Relaxed structures: Ge/Si0.0625Ge0.9375 on Si0.125Ge0.875(001)

Each layer is strained to the substrate's lattice, and an alloy is one quasirandom cell.

A superlattice of the two layers (Ge93Si3), relaxed in r2SCAN:
96
Lattice="7.9521 0 0 0 7.9521 0 0 0 33.9622" pbc="T T T"
Ge 3.975 0 0.714
Ge 0.007 3.979 0.7
Ge 3.97 3.977 0.704
Ge 0.001 7.95 0.71
Ge 1.987 3.977 2.127
Ge 5.965 3.977 2.116
Ge 1.987 7.951 2.129
Ge 5.965 7.951 2.127
Ge 1.987 1.988 3.544
Ge 5.965 1.99 3.541
Ge 1.988 5.964 3.546
Ge 5.965 5.962 3.542
Ge 0 1.989 4.962
Ge 3.977 1.989 4.961
Ge 0 5.963 4.963
Ge 3.977 5.963 4.962
Ge -0.001 0 6.381
Ge 3.977 0 6.38
Ge 0 3.976 6.382
Ge 3.976 3.976 6.381
Ge 1.988 0 7.8
Ge 5.964 0 7.801
Ge 1.988 3.976 7.8
Ge 5.964 3.976 7.801
Ge 1.988 1.989 9.221
Ge 5.964 1.988 9.22
Ge 1.988 5.964 9.221
Ge 5.964 5.964 9.22
Ge 3.977 1.989 10.64
Ge 7.951 1.989 10.64
Ge 3.977 5.963 10.64
Ge 7.951 5.963 10.641
Ge 0 0 12.058
Ge 3.976 0 12.059
Ge 3.978 3.976 12.062
Ge 7.95 3.975 12.062
Ge 1.988 3.977 13.478
Ge 5.964 3.977 13.487
Ge 1.988 7.951 13.476
Ge 5.964 7.951 13.477
Ge 1.986 1.987 14.893
Ge 5.966 1.981 14.902
Ge 1.988 5.964 14.895
Ge 5.964 5.97 14.904
Ge 0.004 1.983 16.319
Ge 3.971 1.982 16.314
Ge 0.004 5.969 16.317
Ge 3.971 5.969 16.317
Ge 0.027 -0.001 17.749
Ge 3.948 0.002 17.748
Ge 0 3.977 17.726
Ge 3.975 3.974 17.723
Si 1.987 0 19.139
Ge 5.964 0 19.14
Ge 1.988 3.976 19.14
Ge 5.964 3.976 19.141
Ge 1.987 1.959 20.529
Ge 1.988 5.992 20.531
Ge 5.965 1.987 20.555
Ge 5.964 5.965 20.556
Ge 0.005 1.984 21.961
Ge 3.971 1.984 21.958
Ge 0.005 5.969 21.968
Ge 3.971 5.969 21.961
Ge 0 0.006 23.388
Ge 3.976 0.001 23.378
Ge 0.005 3.97 23.381
Ge 3.971 3.975 23.371
Ge 1.993 0.006 24.798
Ge 5.959 0.006 24.798
Ge 1.993 3.97 24.798
Ge 5.959 3.97 24.797
Ge 2.017 1.988 26.227
Ge 5.936 1.984 26.233
Ge 1.989 5.964 26.201
Ge 5.963 5.969 26.207
Ge 0.005 1.983 27.62
Si 3.972 1.984 27.62
Ge 0.005 5.97 27.619
Ge 3.972 5.969 27.619
Ge 0.028 0.001 29.049
Ge 3.948 0.029 29.024
Ge 3.976 3.948 29
Ge 0 3.976 29.024
Si 1.994 0.005 30.428
Ge 5.958 0.005 30.429
Ge 1.994 3.971 30.428
Ge 5.959 3.971 30.429
Ge 1.989 1.96 31.824
Ge 5.964 1.987 31.849
Ge 1.995 5.992 31.814
Ge 5.957 5.965 31.839
Ge 0.006 5.969 33.242
Ge 0.006 1.983 33.254
Ge 3.97 1.983 33.255
Ge 3.97 5.969 33.254
